Relaxed surfaces of AcSCl (R-3m)

Miller indices refer to the conventional cell with roughly a = 5.0 Å, c = 24.5 Å. A slab's termination, or an adsorbate's site, needn't be the most stable one. Unless it was free, the lattice is the bulk crystal's, which may come from another functional.

A (0001) slab (4 Ac, 4 Cl and 4 S atoms), relaxed in r2SCAN+rVV10:
12
Lattice="4.976 0 0 -2.488 4.3093 0 0 0 30.3065" pbc="T T F"
Cl 0 0 7.841
Ac 2.488 1.436 9.229
S 0 2.873 9.972
S 2.488 1.436 12.164
Ac 0 2.873 12.911
Cl 0 0 14.231
Cl 0 2.873 16.075
Ac 0 0 17.395
S 2.488 1.436 18.142
S 0 0 20.334
Ac 2.488 1.436 21.077
Cl 0 2.873 22.466
